Relaxed structures from a DFT study of these cases:
- a 2-atom Ir cluster on bare WC(0001), ending in W
- a single Ir adatom on bare WC(0001), ending in W
- a 3-atom Ir cluster on bare WC(0001), ending in W
- a 4-atom Ir cluster on bare WC(0001), ending in W
- a 5-atom Ir cluster on bare WC(0001), ending in W
- a 6-atom Ir cluster on bare WC(0001), ending in W

They can include metastable forms and reference structures, such as a clean host or a free molecule. Learned potentials proposed many of the starting structures, and made any amorphous part.

A slab (C36Ir3W48), relaxed in RPBE with the first 36 atoms held:
87
Lattice="10.0706 0 0 -5.0353 8.7213 0 0 0 27" pbc="T T F"
W 0 0 2
W 5.035 0 2
W 2.518 1.454 2
W 7.553 1.454 2
W 0 2.907 2
W 5.035 2.907 2
W -2.518 4.361 2
W 2.518 4.361 2
W 0 5.814 2
W 5.035 5.814 2
W -2.518 7.268 2
W 2.518 7.268 2
C 1.678 0 3.416
C 6.714 0 3.416
C -0.839 1.454 3.416
C 4.196 1.454 3.416
C 1.678 2.907 3.416
C 6.714 2.907 3.416
C -0.839 4.361 3.416
C 4.196 4.361 3.416
C -3.357 5.814 3.416
C 1.678 5.814 3.416
C -0.839 7.268 3.416
C 4.196 7.268 3.416
W 0 0 4.833
W 5.035 0 4.833
W 2.518 1.454 4.833
W 7.553 1.454 4.833
W 0 2.907 4.833
W 5.035 2.907 4.833
W -2.518 4.361 4.833
W 2.518 4.361 4.833
W 0 5.814 4.833
W 5.035 5.814 4.833
W -2.518 7.268 4.833
W 2.518 7.268 4.833
C 1.678 0.002 6.275
C 6.712 0.001 6.268
C -0.839 1.455 6.273
C 4.196 1.456 6.27
C 1.678 2.907 6.27
C 6.715 2.908 6.275
C -0.839 4.36 6.27
C 4.198 4.36 6.269
C -3.355 5.816 6.27
C 1.678 5.813 6.267
C -0.841 7.269 6.269
C 4.197 7.267 6.268
W 5.033 -0.001 7.702
W 2.52 1.456 7.708
W 7.552 1.452 7.706
W 0.001 2.908 7.713
W 5.039 2.906 7.705
W -2.517 4.364 7.708
W 2.52 4.359 7.694
W -0.002 5.815 7.694
W 5.036 5.812 7.702
W -2.521 7.27 7.705
W 2.515 7.263 7.692
W 5.035 8.72 7.706
C 4.202 1.456 9.142
C 1.673 2.914 9.14
C -0.83 4.359 9.14
C 4.202 4.354 9.148
C -3.357 5.821 9.142
C 1.675 5.809 9.133
C 4.186 7.244 9.131
C -0.848 7.27 9.148
C 1.662 8.701 9.131
C 9.226 1.445 9.165
C 6.712 2.905 9.166
C -3.358 8.719 9.166
W 2.528 4.368 10.499
W 0.001 5.827 10.499
W 5.033 5.801 10.522
W 2.5 7.237 10.498
W -0.01 8.713 10.522
W 7.531 1.392 10.558
W 2.553 1.497 10.568
W 5.046 2.902 10.569
W 0.028 2.956 10.589
W -2.498 4.413 10.568
W -2.528 7.275 10.569
W 4.993 8.672 10.559
Ir 1.644 0.203 12.456
Ir -0.827 1.476 12.487
Ir 6.908 2.979 12.456

A slab (C36Ir3W48), relaxed in PBEsol with the first 36 atoms held:
87
Lattice="10.0706 0 0 -5.0353 8.7213 0 0 0 27" pbc="T T F"
W 0 0 2
W 5.035 0 2
W 2.518 1.454 2
W 7.553 1.454 2
W 0 2.907 2
W 5.035 2.907 2
W -2.518 4.361 2
W 2.518 4.361 2
W 0 5.814 2
W 5.035 5.814 2
W -2.518 7.268 2
W 2.518 7.268 2
C 1.678 0 3.416
C 6.714 0 3.416
C -0.839 1.454 3.416
C 4.196 1.454 3.416
C 1.678 2.907 3.416
C 6.714 2.907 3.416
C -0.839 4.361 3.416
C 4.196 4.361 3.416
C -3.357 5.814 3.416
C 1.678 5.814 3.416
C -0.839 7.268 3.416
C 4.196 7.268 3.416
W 0 0 4.833
W 5.035 0 4.833
W 2.518 1.454 4.833
W 7.553 1.454 4.833
W 0 2.907 4.833
W 5.035 2.907 4.833
W -2.518 4.361 4.833
W 2.518 4.361 4.833
W 0 5.814 4.833
W 5.035 5.814 4.833
W -2.518 7.268 4.833
W 2.518 7.268 4.833
C 6.712 0 6.243
C -0.838 1.455 6.249
C 4.197 1.456 6.246
C 1.678 2.907 6.246
C -0.839 4.36 6.246
C 4.199 4.359 6.245
C -3.355 5.816 6.246
C 1.678 5.813 6.243
C -0.842 7.269 6.245
C 4.197 7.266 6.243
C 1.679 0.001 6.251
C 6.715 2.908 6.251
W 2.514 7.261 7.649
W 5.032 -0.001 7.659
W 2.52 1.457 7.664
W 7.551 1.452 7.659
W 0.001 2.909 7.668
W 5.039 2.906 7.663
W -2.516 4.365 7.664
W 2.52 4.36 7.652
W -0.003 5.816 7.652
W 5.036 5.811 7.659
W -2.521 7.27 7.663
W 5.035 8.719 7.659
C 9.226 1.445 9.091
C 4.205 1.457 9.079
C 1.674 2.917 9.076
C 6.711 2.905 9.096
C -0.829 4.362 9.076
C 4.203 4.354 9.086
C -3.358 5.823 9.079
C 1.674 5.808 9.071
C 4.184 7.238 9.065
C -0.849 7.271 9.086
C -3.357 8.718 9.096
C 1.659 8.696 9.065
W 2.531 4.368 10.416
W 0 5.83 10.416
W 5.035 5.801 10.439
W 2.499 7.235 10.415
W -0.012 8.714 10.439
W 7.534 1.387 10.462
W 2.554 1.5 10.48
W 5.055 2.903 10.486
W 0.03 2.96 10.499
W -2.496 4.415 10.48
W -2.531 7.283 10.486
W 4.987 8.672 10.462
Ir 1.609 0.219 12.319
Ir -0.826 1.477 12.347
Ir 6.938 2.957 12.319

A slab (C36Ir3W48), relaxed in RPBE with the first 36 atoms held:
87
Lattice="10.0706 0 0 -5.0353 8.7213 0 0 0 27" pbc="T T F"
W 0 0 2
W 5.035 0 2
W 2.518 1.454 2
W 7.553 1.454 2
W 0 2.907 2
W 5.035 2.907 2
W -2.518 4.361 2
W 2.518 4.361 2
W 0 5.814 2
W 5.035 5.814 2
W -2.518 7.268 2
W 2.518 7.268 2
C 1.678 0 3.416
C 6.714 0 3.416
C -0.839 1.454 3.416
C 4.196 1.454 3.416
C 1.678 2.907 3.416
C 6.714 2.907 3.416
C -0.839 4.361 3.416
C 4.196 4.361 3.416
C -3.357 5.814 3.416
C 1.678 5.814 3.416
C -0.839 7.268 3.416
C 4.196 7.268 3.416
W 0 0 4.833
W 5.035 0 4.833
W 2.518 1.454 4.833
W 7.553 1.454 4.833
W 0 2.907 4.833
W 5.035 2.907 4.833
W -2.518 4.361 4.833
W 2.518 4.361 4.833
W 0 5.814 4.833
W 5.035 5.814 4.833
W -2.518 7.268 4.833
W 2.518 7.268 4.833
C 6.714 0 6.279
C 4.197 1.452 6.269
C 9.229 1.455 6.274
C 1.678 2.907 6.269
C 6.716 2.906 6.274
C -0.838 4.364 6.277
C 4.196 4.358 6.266
C -3.357 5.814 6.269
C 1.675 5.817 6.271
C -0.835 7.266 6.271
C 4.195 7.268 6.269
C -3.359 8.72 6.266
W 10.067 0.002 7.7
W 2.52 1.454 7.693
W 7.554 1.456 7.72
W 0.003 2.909 7.707
W 5.039 2.906 7.7
W -2.518 4.364 7.707
W 2.519 4.362 7.695
W -0.001 5.813 7.717
W 5.034 5.817 7.693
W -2.518 7.269 7.695
W 2.514 7.267 7.709
W 0.001 8.718 7.709
C 4.194 1.463 9.139
C 1.702 2.907 9.12
C 4.198 4.352 9.142
C -3.369 5.834 9.12
C 4.205 7.271 9.139
C -3.366 8.719 9.142
C -0.832 1.463 9.155
C 6.718 2.918 9.155
C -0.834 4.37 9.189
C 1.674 5.815 9.154
C -0.837 7.264 9.154
C 1.674 8.713 9.176
W 2.513 1.436 10.503
W 5.003 2.903 10.512
W 2.517 4.345 10.505
W 5.022 5.802 10.503
W -2.531 7.26 10.504
W 5.048 8.691 10.512
W 4.998 0.007 10.577
W 7.567 1.479 10.606
W 0.053 2.888 10.563
W 7.51 4.397 10.563
W 0 5.815 10.565
W 2.543 7.239 10.577
Ir 6.718 0.008 12.463
Ir -1.517 3.187 12.498
Ir 7.64 1.605 14.038

A slab (C36Ir3W48), relaxed in PBEsol with the first 36 atoms held:
87
Lattice="10.0706 0 0 -5.0353 8.7213 0 0 0 27" pbc="T T F"
W 0 0 2
W 5.035 0 2
W 2.518 1.454 2
W 7.553 1.454 2
W 0 2.907 2
W 5.035 2.907 2
W -2.518 4.361 2
W 2.518 4.361 2
W 0 5.814 2
W 5.035 5.814 2
W -2.518 7.268 2
W 2.518 7.268 2
C 1.678 0 3.416
C 6.714 0 3.416
C -0.839 1.454 3.416
C 4.196 1.454 3.416
C 1.678 2.907 3.416
C 6.714 2.907 3.416
C -0.839 4.361 3.416
C 4.196 4.361 3.416
C -3.357 5.814 3.416
C 1.678 5.814 3.416
C -0.839 7.268 3.416
C 4.196 7.268 3.416
W 0 0 4.833
W 5.035 0 4.833
W 2.518 1.454 4.833
W 7.553 1.454 4.833
W 0 2.907 4.833
W 5.035 2.907 4.833
W -2.518 4.361 4.833
W 2.518 4.361 4.833
W 0 5.814 4.833
W 5.035 5.814 4.833
W -2.518 7.268 4.833
W 2.518 7.268 4.833
C 4.197 1.452 6.245
C 1.678 2.906 6.245
C 4.196 4.358 6.242
C 1.675 5.817 6.246
C 6.713 5.814 6.245
C -0.835 7.266 6.246
C 4.195 7.268 6.245
C -3.359 8.72 6.241
C 6.714 0 6.255
C 9.229 1.454 6.251
C 6.716 2.905 6.251
C -0.837 4.364 6.254
W 2.521 1.455 7.65
W 5.035 5.817 7.65
W 10.068 0.002 7.657
W 7.554 1.456 7.677
W 0.003 2.909 7.664
W 5.038 2.906 7.657
W -2.518 4.364 7.664
W 2.519 4.362 7.651
W 0 5.814 7.674
W -2.518 7.27 7.651
W 2.514 7.267 7.664
W 0.001 8.717 7.664
C -0.829 1.461 9.094
C 4.194 1.465 9.074
C 1.707 2.908 9.052
C 6.715 2.92 9.094
C -0.832 4.374 9.123
C 4.198 4.351 9.078
C -3.37 5.84 9.052
C 1.673 5.813 9.09
C -0.838 7.262 9.09
C 4.207 7.272 9.074
C -3.366 8.719 9.078
C 1.672 8.711 9.103
W 2.512 1.433 10.417
W 5 2.902 10.43
W 2.516 4.344 10.419
W 5.02 5.8 10.417
W -2.531 7.258 10.419
W 5.048 8.689 10.43
W 4.991 0.009 10.486
W 7.563 1.471 10.514
W 0.066 2.886 10.473
W 7.501 4.407 10.473
W -0.003 5.809 10.481
W 2.548 7.234 10.486
Ir -1.545 3.138 12.339
Ir 1.671 8.709 12.318
Ir 7.624 1.576 13.843

A slab (C36Ir4W48), relaxed in r2SCAN+rVV10 with the first 36 atoms held:
88
Lattice="10.0706 0 0 -5.0353 8.7213 0 0 0 27" pbc="T T F"
W 0 0 2
W 5.035 0 2
W 2.518 1.454 2
W 7.553 1.454 2
W 0 2.907 2
W 5.035 2.907 2
W -2.518 4.361 2
W 2.518 4.361 2
W 0 5.814 2
W 5.035 5.814 2
W -2.518 7.268 2
W 2.518 7.268 2
C 1.678 0 3.416
C 6.714 0 3.416
C -0.839 1.454 3.416
C 4.196 1.454 3.416
C 1.678 2.907 3.416
C 6.714 2.907 3.416
C -0.839 4.361 3.416
C 4.196 4.361 3.416
C -3.357 5.814 3.416
C 1.678 5.814 3.416
C -0.839 7.268 3.416
C 4.196 7.268 3.416
W 0 0 4.833
W 5.035 0 4.833
W 2.518 1.454 4.833
W 7.553 1.454 4.833
W 0 2.907 4.833
W 5.035 2.907 4.833
W -2.518 4.361 4.833
W 2.518 4.361 4.833
W 0 5.814 4.833
W 5.035 5.814 4.833
W -2.518 7.268 4.833
W 2.518 7.268 4.833
C 6.713 0 6.247
C -0.84 1.454 6.247
C 1.679 2.907 6.247
C 6.711 2.908 6.248
C -0.838 4.363 6.248
C 4.196 1.452 6.254
C 4.199 4.36 6.25
C -3.357 5.814 6.25
C 1.679 5.814 6.254
C -0.84 7.265 6.25
C 4.198 7.267 6.254
C -3.357 8.719 6.254
W -0.001 0.002 7.668
W 2.513 1.452 7.667
W 7.548 1.459 7.661
W -0.003 2.914 7.661
W 5.034 2.907 7.669
W -2.518 4.361 7.658
W 2.519 4.36 7.67
W 0.001 5.816 7.669
W 5.036 5.811 7.678
W -2.516 7.266 7.678
W 2.521 7.271 7.667
W -0.001 8.72 7.67
C 1.668 0.007 9.104
C 6.709 0.02 9.067
C -0.858 1.485 9.076
C 4.19 1.455 9.109
C 1.663 2.92 9.067
C 6.706 2.912 9.09
C -0.84 4.37 9.091
C 4.203 4.361 9.086
C -3.353 5.808 9.082
C 1.68 5.82 9.109
C -0.842 7.263 9.086
C 4.194 7.279 9.104
W 7.546 1.479 10.445
W -0.018 2.927 10.444
W -2.512 4.349 10.431
W -0.038 0.065 10.487
W 2.469 1.484 10.487
W 5.02 2.895 10.497
W 2.53 4.327 10.489
W 0.018 5.823 10.497
W 5.075 5.768 10.517
W -2.498 7.21 10.517
W 2.516 7.326 10.487
W 0.023 8.693 10.489
Ir 4.135 1.277 12.344
Ir 1.865 5.778 12.343
Ir 4.298 7.213 12.361
Ir -3.362 8.603 12.361

A slab (C36Ir4W48, net moment 0.8 μB), relaxed in r2SCAN+rVV10 with the first 36 atoms held:
88
Lattice="10.0706 0 0 -5.0353 8.7213 0 0 0 27" pbc="T T F"
W 0 0 2
W 5.035 0 2
W 2.518 1.454 2
W 7.553 1.454 2
W 0 2.907 2
W 5.035 2.907 2
W -2.518 4.361 2
W 2.518 4.361 2
W 0 5.814 2
W 5.035 5.814 2
W -2.518 7.268 2
W 2.518 7.268 2
C 1.678 0 3.416
C 6.714 0 3.416
C -0.839 1.454 3.416
C 4.196 1.454 3.416
C 1.678 2.907 3.416
C 6.714 2.907 3.416
C -0.839 4.361 3.416
C 4.196 4.361 3.416
C -3.357 5.814 3.416
C 1.678 5.814 3.416
C -0.839 7.268 3.416
C 4.196 7.268 3.416
W 0 0 4.833
W 5.035 0 4.833
W 2.518 1.454 4.833
W 7.553 1.454 4.833
W 0 2.907 4.833
W 5.035 2.907 4.833
W -2.518 4.361 4.833
W 2.518 4.361 4.833
W 0 5.814 4.833
W 5.035 5.814 4.833
W -2.518 7.268 4.833
W 2.518 7.268 4.833
C 1.677 0 6.25
C 6.714 0 6.249
C 1.679 2.907 6.249
C -3.357 5.815 6.249
C -0.839 1.454 6.256
C 4.197 1.455 6.25
C 6.713 2.907 6.256
C -0.839 4.361 6.256
C 4.197 4.359 6.25
C 1.677 5.814 6.25
C -0.839 7.267 6.25
C 4.197 7.269 6.25
W 2.524 1.454 7.665
W 7.552 1.452 7.675
W 0.003 2.907 7.675
W 5.034 2.907 7.671
W -2.519 4.363 7.675
W 2.524 4.36 7.665
W 0.001 5.816 7.671
W 5.032 5.82 7.665
W -2.521 7.274 7.665
W 2.514 7.263 7.664
W -5.035 8.72 7.671
W -0.003 8.716 7.664
C 1.685 0.001 9.094
C -0.831 1.441 9.109
C 4.194 1.447 9.094
C 1.709 2.907 9.073
C 6.699 2.908 9.109
C -0.832 4.374 9.109
C 4.194 4.367 9.094
C -3.372 5.841 9.073
C 1.685 5.813 9.094
C -0.844 7.273 9.094
C 4.192 7.263 9.094
C 1.663 8.695 9.072
W 2.534 1.441 10.455
W 7.506 1.372 10.484
W 0.095 2.907 10.484
W 5.025 2.906 10.498
W -2.565 4.443 10.484
W 2.535 4.374 10.455
W 0.006 5.824 10.497
W 5.016 5.823 10.455
W 2.519 7.247 10.455
W -2.515 7.29 10.455
W -5.031 8.712 10.497
W -0.018 8.713 10.455
Ir -0.917 1.589 12.397
Ir 6.869 2.908 12.397
Ir -0.916 4.227 12.397
Ir -1.679 2.907 14.422

A slab (C36Ir4W48, net moment 0.5 μB), relaxed in r2SCAN+rVV10 with the first 36 atoms held:
88
Lattice="10.0706 0 0 -5.0353 8.7213 0 0 0 27" pbc="T T F"
W 0 0 2
W 5.035 0 2
W 2.518 1.454 2
W 7.553 1.454 2
W 0 2.907 2
W 5.035 2.907 2
W -2.518 4.361 2
W 2.518 4.361 2
W 0 5.814 2
W 5.035 5.814 2
W -2.518 7.268 2
W 2.518 7.268 2
C 1.678 0 3.416
C 6.714 0 3.416
C -0.839 1.454 3.416
C 4.196 1.454 3.416
C 1.678 2.907 3.416
C 6.714 2.907 3.416
C -0.839 4.361 3.416
C 4.196 4.361 3.416
C -3.357 5.814 3.416
C 1.678 5.814 3.416
C -0.839 7.268 3.416
C 4.196 7.268 3.416
W 0 0 4.833
W 5.035 0 4.833
W 2.518 1.454 4.833
W 7.553 1.454 4.833
W 0 2.907 4.833
W 5.035 2.907 4.833
W -2.518 4.361 4.833
W 2.518 4.361 4.833
W 0 5.814 4.833
W 5.035 5.814 4.833
W -2.518 7.268 4.833
W 2.518 7.268 4.833
C 1.676 0 6.249
C 4.195 1.457 6.245
C 1.68 5.811 6.248
C -0.841 7.265 6.245
C 4.202 7.27 6.249
C 1.68 8.72 6.244
C -0.837 1.454 6.257
C 1.678 2.911 6.254
C 6.715 2.91 6.258
C -0.842 4.358 6.256
C 4.197 4.36 6.257
C -3.356 5.813 6.258
W -0.007 8.714 7.648
W -0.004 0.009 7.672
W 2.514 1.455 7.662
W 7.552 1.453 7.664
W 0.005 2.911 7.679
W 5.04 2.905 7.675
W -2.518 4.36 7.692
W 2.521 4.359 7.674
W 0.004 5.811 7.662
W 5.038 5.819 7.675
W -2.52 7.271 7.664
W 2.518 7.265 7.655
C 1.655 8.68 9.045
C 1.667 0.021 9.094
C 4.184 1.434 9.061
C -0.844 1.462 9.126
C 1.692 2.916 9.095
C 6.723 2.897 9.123
C -0.823 4.366 9.097
C 4.191 4.351 9.12
C -3.356 5.844 9.107
C 1.677 5.813 9.093
C -0.834 7.266 9.072
C 4.188 7.296 9.079
W 2.521 1.474 10.446
W 0.005 5.839 10.442
W 2.498 7.269 10.436
W -0.01 8.703 10.425
W 0.009 0.027 10.475
W 7.51 1.373 10.467
W 4.99 2.842 10.499
W 0.035 2.942 10.509
W 2.523 4.387 10.512
W 5.013 5.889 10.482
W -2.502 7.331 10.481
W -2.41 4.394 10.559
Ir 8.188 2.619 12.376
Ir 4.587 4.213 12.388
Ir 6.7 5.783 12.367
Ir 6.705 3.822 13.857

A slab (C36Ir4W48), relaxed in RPBE with the first 36 atoms held:
88
Lattice="10.0706 0 0 -5.0353 8.7213 0 0 0 27" pbc="T T F"
W 0 0 2
W 5.035 0 2
W 2.518 1.454 2
W 7.553 1.454 2
W 0 2.907 2
W 5.035 2.907 2
W -2.518 4.361 2
W 2.518 4.361 2
W 0 5.814 2
W 5.035 5.814 2
W -2.518 7.268 2
W 2.518 7.268 2
C 1.678 0 3.416
C 6.714 0 3.416
C -0.839 1.454 3.416
C 4.196 1.454 3.416
C 1.678 2.907 3.416
C 6.714 2.907 3.416
C -0.839 4.361 3.416
C 4.196 4.361 3.416
C -3.357 5.814 3.416
C 1.678 5.814 3.416
C -0.839 7.268 3.416
C 4.196 7.268 3.416
W 0 0 4.833
W 5.035 0 4.833
W 2.518 1.454 4.833
W 7.553 1.454 4.833
W 0 2.907 4.833
W 5.035 2.907 4.833
W -2.518 4.361 4.833
W 2.518 4.361 4.833
W 0 5.814 4.833
W 5.035 5.814 4.833
W -2.518 7.268 4.833
W 2.518 7.268 4.833
C 1.678 -0.001 6.272
C -0.839 1.453 6.266
C 4.196 1.452 6.272
C 1.68 2.907 6.266
C 6.711 2.907 6.267
C -0.838 4.363 6.267
C 4.198 4.36 6.268
C -3.357 5.815 6.268
C 1.68 5.814 6.272
C -0.84 7.266 6.268
C 4.197 7.268 6.273
C 1.678 8.72 6.266
W -0.001 0.001 7.705
W 2.514 1.453 7.704
W 7.549 1.458 7.696
W -0.001 2.912 7.696
W 5.034 2.907 7.702
W -2.518 4.361 7.691
W 2.519 4.361 7.706
W 0 5.816 7.702
W 5.036 5.812 7.712
W -2.516 7.267 7.712
W 2.52 7.271 7.704
W 0 8.72 7.706
C 6.708 0.016 9.124
C -0.855 1.481 9.131
C 1.667 2.92 9.124
C 6.707 2.913 9.139
C -0.841 4.369 9.139
C 4.202 4.363 9.138
C -3.356 5.812 9.134
C -0.844 7.264 9.138
C 1.671 0.008 9.159
C 4.194 1.456 9.163
C 1.677 5.817 9.163
C 4.193 7.278 9.159
W 7.545 1.48 10.508
W -0.018 2.928 10.508
W -2.513 4.354 10.492
W -0.034 0.059 10.559
W 2.478 1.483 10.56
W 5.027 2.902 10.56
W 2.527 4.334 10.559
W 0.008 5.819 10.56
W 5.07 5.776 10.584
W -2.502 7.219 10.584
W 2.512 7.317 10.56
W 0.019 8.7 10.559
Ir 4.159 1.3 12.459
Ir 1.831 5.77 12.459
Ir 4.291 7.215 12.478
Ir -3.358 8.611 12.478

A slab (C36Ir4W48), relaxed in PBEsol with the first 36 atoms held:
88
Lattice="10.0706 0 0 -5.0353 8.7213 0 0 0 27" pbc="T T F"
W 0 0 2
W 5.035 0 2
W 2.518 1.454 2
W 7.553 1.454 2
W 0 2.907 2
W 5.035 2.907 2
W -2.518 4.361 2
W 2.518 4.361 2
W 0 5.814 2
W 5.035 5.814 2
W -2.518 7.268 2
W 2.518 7.268 2
C 1.678 0 3.416
C 6.714 0 3.416
C -0.839 1.454 3.416
C 4.196 1.454 3.416
C 1.678 2.907 3.416
C 6.714 2.907 3.416
C -0.839 4.361 3.416
C 4.196 4.361 3.416
C -3.357 5.814 3.416
C 1.678 5.814 3.416
C -0.839 7.268 3.416
C 4.196 7.268 3.416
W 0 0 4.833
W 5.035 0 4.833
W 2.518 1.454 4.833
W 7.553 1.454 4.833
W 0 2.907 4.833
W 5.035 2.907 4.833
W -2.518 4.361 4.833
W 2.518 4.361 4.833
W 0 5.814 4.833
W 5.035 5.814 4.833
W -2.518 7.268 4.833
W 2.518 7.268 4.833
C 6.713 0 6.241
C -0.84 1.454 6.241
C 4.196 1.452 6.248
C 1.679 2.907 6.241
C 6.711 2.908 6.243
C -0.838 4.363 6.243
C 4.198 4.36 6.245
C -3.357 5.814 6.244
C 1.68 5.814 6.248
C -0.84 7.265 6.245
C 4.198 7.267 6.248
C -3.357 8.719 6.248
W -0.001 0.002 7.658
W 2.513 1.453 7.657
W 7.549 1.46 7.653
W -0.003 2.914 7.653
W 5.034 2.907 7.66
W -2.518 4.361 7.65
W 2.519 4.36 7.661
W 0.001 5.815 7.66
W 5.036 5.811 7.668
W -2.515 7.266 7.668
W 2.521 7.271 7.657
W 0 8.719 7.661
C 1.67 0.006 9.086
C 6.71 0.018 9.058
C -0.857 1.485 9.065
C 4.191 1.455 9.094
C 1.665 2.92 9.058
C 6.705 2.914 9.078
C -0.841 4.371 9.078
C 4.203 4.36 9.075
C -3.354 5.81 9.07
C 1.68 5.819 9.094
C -0.842 7.262 9.075
C 4.195 7.278 9.086
W 7.544 1.482 10.426
W -0.019 2.929 10.426
W -2.513 4.353 10.412
W -0.035 0.061 10.466
W 2.469 1.481 10.466
W 5.022 2.893 10.48
W 2.528 4.332 10.472
W 0.019 5.819 10.48
W 5.073 5.773 10.495
W -2.5 7.215 10.495
W 2.519 7.324 10.466
W 0.02 8.697 10.472
Ir 4.124 1.282 12.32
Ir 1.864 5.791 12.321
Ir 4.298 7.22 12.339
Ir -3.366 8.608 12.338

A slab (C36Ir4W48), relaxed in RPBE with the first 36 atoms held:
88
Lattice="10.0706 0 0 -5.0353 8.7213 0 0 0 27" pbc="T T F"
W 0 0 2
W 5.035 0 2
W 2.518 1.454 2
W 7.553 1.454 2
W 0 2.907 2
W 5.035 2.907 2
W -2.518 4.361 2
W 2.518 4.361 2
W 0 5.814 2
W 5.035 5.814 2
W -2.518 7.268 2
W 2.518 7.268 2
C 1.678 0 3.416
C 6.714 0 3.416
C -0.839 1.454 3.416
C 4.196 1.454 3.416
C 1.678 2.907 3.416
C 6.714 2.907 3.416
C -0.839 4.361 3.416
C 4.196 4.361 3.416
C -3.357 5.814 3.416
C 1.678 5.814 3.416
C -0.839 7.268 3.416
C 4.196 7.268 3.416
W 0 0 4.833
W 5.035 0 4.833
W 2.518 1.454 4.833
W 7.553 1.454 4.833
W 0 2.907 4.833
W 5.035 2.907 4.833
W -2.518 4.361 4.833
W 2.518 4.361 4.833
W 0 5.814 4.833
W 5.035 5.814 4.833
W -2.518 7.268 4.833
W 2.518 7.268 4.833
C 1.676 0 6.268
C -0.837 1.454 6.274
C 4.195 1.457 6.264
C 1.678 2.911 6.272
C 6.716 2.91 6.274
C -0.842 4.358 6.275
C 4.196 4.361 6.274
C -3.357 5.813 6.276
C 1.679 5.811 6.267
C -0.841 7.265 6.265
C 4.202 7.269 6.268
C 1.68 8.72 6.263
W -0.003 0.008 7.707
W 2.514 1.455 7.697
W 7.553 1.453 7.698
W 0.005 2.911 7.713
W 5.039 2.906 7.708
W -2.518 4.36 7.725
W 2.52 4.359 7.709
W 0.003 5.81 7.698
W 5.038 5.819 7.712
W -2.521 7.27 7.7
W 2.519 7.265 7.691
W -0.005 8.715 7.683
C 1.669 0.018 9.146
C 4.187 1.438 9.115
C 1.69 2.917 9.149
C 1.676 5.812 9.146
C -0.834 7.266 9.125
C 4.191 7.292 9.135
C 1.659 8.686 9.101
C -0.843 1.462 9.177
C 6.723 2.899 9.164
C -0.829 4.364 9.153
C 4.192 4.352 9.172
C -3.355 5.84 9.162
W 0.009 0.024 10.543
W 7.515 1.389 10.538
W 2.52 1.47 10.512
W 0.005 5.838 10.509
W 2.497 7.271 10.502
W -0.01 8.707 10.489
W 0.028 2.938 10.575
W 5.001 2.855 10.563
W -2.432 4.376 10.629
W 2.52 4.384 10.58
W 5.016 5.88 10.557
W -2.501 7.324 10.55
Ir 8.219 2.596 12.508
Ir 4.576 4.197 12.504
Ir 6.715 5.79 12.478
Ir 6.723 3.824 14.022

A slab (C36Ir4W48), relaxed in PBEsol with the first 36 atoms held:
88
Lattice="10.0706 0 0 -5.0353 8.7213 0 0 0 27" pbc="T T F"
W 0 0 2
W 5.035 0 2
W 2.518 1.454 2
W 7.553 1.454 2
W 0 2.907 2
W 5.035 2.907 2
W -2.518 4.361 2
W 2.518 4.361 2
W 0 5.814 2
W 5.035 5.814 2
W -2.518 7.268 2
W 2.518 7.268 2
C 1.678 0 3.416
C 6.714 0 3.416
C -0.839 1.454 3.416
C 4.196 1.454 3.416
C 1.678 2.907 3.416
C 6.714 2.907 3.416
C -0.839 4.361 3.416
C 4.196 4.361 3.416
C -3.357 5.814 3.416
C 1.678 5.814 3.416
C -0.839 7.268 3.416
C 4.196 7.268 3.416
W 0 0 4.833
W 5.035 0 4.833
W 2.518 1.454 4.833
W 7.553 1.454 4.833
W 0 2.907 4.833
W 5.035 2.907 4.833
W -2.518 4.361 4.833
W 2.518 4.361 4.833
W 0 5.814 4.833
W 5.035 5.814 4.833
W -2.518 7.268 4.833
W 2.518 7.268 4.833
C 1.676 0.001 6.244
C 4.195 1.457 6.24
C 1.678 2.911 6.249
C 6.715 2.91 6.25
C 1.679 5.811 6.243
C -0.841 7.265 6.24
C 4.201 7.27 6.244
C 1.68 8.72 6.239
C -0.836 1.454 6.25
C -0.841 4.358 6.251
C 4.196 4.36 6.25
C -3.356 5.814 6.251
W 2.518 7.264 7.648
W -0.007 8.714 7.641
W -0.003 0.009 7.664
W 2.514 1.455 7.655
W 7.553 1.452 7.654
W 0.006 2.911 7.671
W 5.039 2.905 7.663
W -2.517 4.36 7.68
W 2.52 4.359 7.667
W 0.004 5.811 7.656
W 5.037 5.821 7.665
W -2.52 7.272 7.656
C 1.656 8.681 9.036
C 1.669 0.02 9.083
C 4.184 1.434 9.051
C -0.843 1.462 9.112
C 1.691 2.916 9.086
C 6.722 2.897 9.097
C -0.824 4.366 9.085
C 4.19 4.351 9.103
C -3.356 5.846 9.088
C 1.677 5.811 9.084
C -0.833 7.265 9.061
C 4.188 7.298 9.069
W 7.511 1.383 10.445
W 2.522 1.473 10.43
W 0.005 5.839 10.426
W 2.496 7.271 10.419
W -0.01 8.703 10.407
W 0.009 0.028 10.458
W 5.001 2.849 10.473
W 0.028 2.942 10.49
W -2.426 4.386 10.531
W 2.526 4.382 10.497
W 5.012 5.883 10.46
W -2.501 7.325 10.466
Ir 6.703 5.785 12.336
Ir 8.186 2.631 12.359
Ir 4.586 4.214 12.364
Ir 6.706 3.836 13.834
